Relaxed structures: P63/mmc Ti3Al(0001) on P-3m1 CaZn2As2(0001)

4 cells of Ti3Al(0001) on 7 of CaZn2As2(0001), with [2-1-10] along [5-4-10]; the film is strained by −4.7% and −4.7% in the plane and +2.5% along its normal. The learned potential PET-MAD placed the film on the substrate, for up to three pairs of terminations. DFT then relaxed up to 6 Å on each side of the interface, with the rest of the substrate held and the rest of the film rigid, and the same atoms of each slab alone.

The strained slab of P63/mmc Ti3Al(0001) alone (20 Al and 60 Ti atoms), relaxed in r2SCAN+rVV10:
80
Lattice="-2.0668 10.7393 0 -8.2672 -7.1596 0 0 0 23.04" pbc="T T F"
Al -6.311 -2.349 6.714
Al -2.176 1.229 6.714
Al -7.343 3.021 6.714
Al -3.211 6.6 6.714
Ti -8.912 -1.503 6.835
Ti -4.775 2.078 6.836
Ti -9.943 3.867 6.835
Ti -5.811 7.449 6.837
Ti -8.399 -4.112 6.861
Ti -4.266 -0.533 6.861
Ti -6.792 0.345 6.864
Ti -9.431 1.256 6.863
Ti -2.66 3.922 6.866
Ti -5.3 4.839 6.86
Ti -7.827 5.714 6.866
Ti -3.691 9.292 6.864
Ti -6.814 -3.805 9.137
Ti -4.789 -2.053 9.132
Ti -7.321 -1.175 9.132
Ti -2.68 -0.226 9.136
Ti -0.655 1.526 9.131
Ti -7.846 1.565 9.137
Ti -3.186 2.403 9.133
Ti -5.822 3.316 9.131
Ti -8.354 4.193 9.133
Ti -3.714 5.144 9.136
Ti -1.689 6.896 9.132
Ti -4.22 7.774 9.133
Al -5.275 0.636 9.166
Al -1.141 4.216 9.166
Al -6.308 6.006 9.166
Al -2.174 9.586 9.166
Ti -8.398 -4.118 11.519
Al -6.31 -2.351 11.518
Ti -8.9 -1.482 11.519
Ti -4.264 -0.538 11.519
Ti -6.796 0.343 11.52
Al -2.176 1.229 11.518
Ti -9.431 1.252 11.519
Ti -4.767 2.097 11.519
Al -7.343 3.019 11.518
Ti -9.934 3.887 11.519
Ti -2.662 3.923 11.52
Ti -5.298 4.831 11.519
Ti -7.829 5.713 11.52
Al -3.21 6.598 11.518
Ti -5.8 7.467 11.519
Ti -3.695 9.293 11.52
Ti -6.817 -3.821 13.901
Ti -4.776 -2.056 13.901
Ti -7.325 -1.171 13.901
Ti -2.683 -0.241 13.901
Al -5.273 0.633 13.868
Ti -7.85 1.549 13.901
Ti -0.642 1.523 13.901
Ti -3.191 2.409 13.901
Ti -5.809 3.313 13.901
Ti -8.358 4.199 13.901
Al -1.14 4.213 13.868
Ti -3.717 5.129 13.901
Al -6.307 6.003 13.868
Ti -1.676 6.893 13.901
Ti -4.225 7.779 13.901
Al -2.173 9.582 13.868
Ti -8.424 -4.095 16.21
Ti -8.921 -1.52 16.209
Ti -4.291 -0.515 16.21
Ti -6.764 0.344 16.205
Ti -9.458 1.275 16.21
Ti -4.787 2.059 16.209
Ti -9.954 3.849 16.209
Ti -2.631 3.924 16.205
Ti -5.324 4.855 16.21
Ti -7.798 5.713 16.205
Ti -5.821 7.429 16.209
Ti -3.664 9.293 16.205
Al -6.315 -2.354 16.312
Al -2.181 1.226 16.312
Al -7.348 3.016 16.312
Al -3.214 6.595 16.312
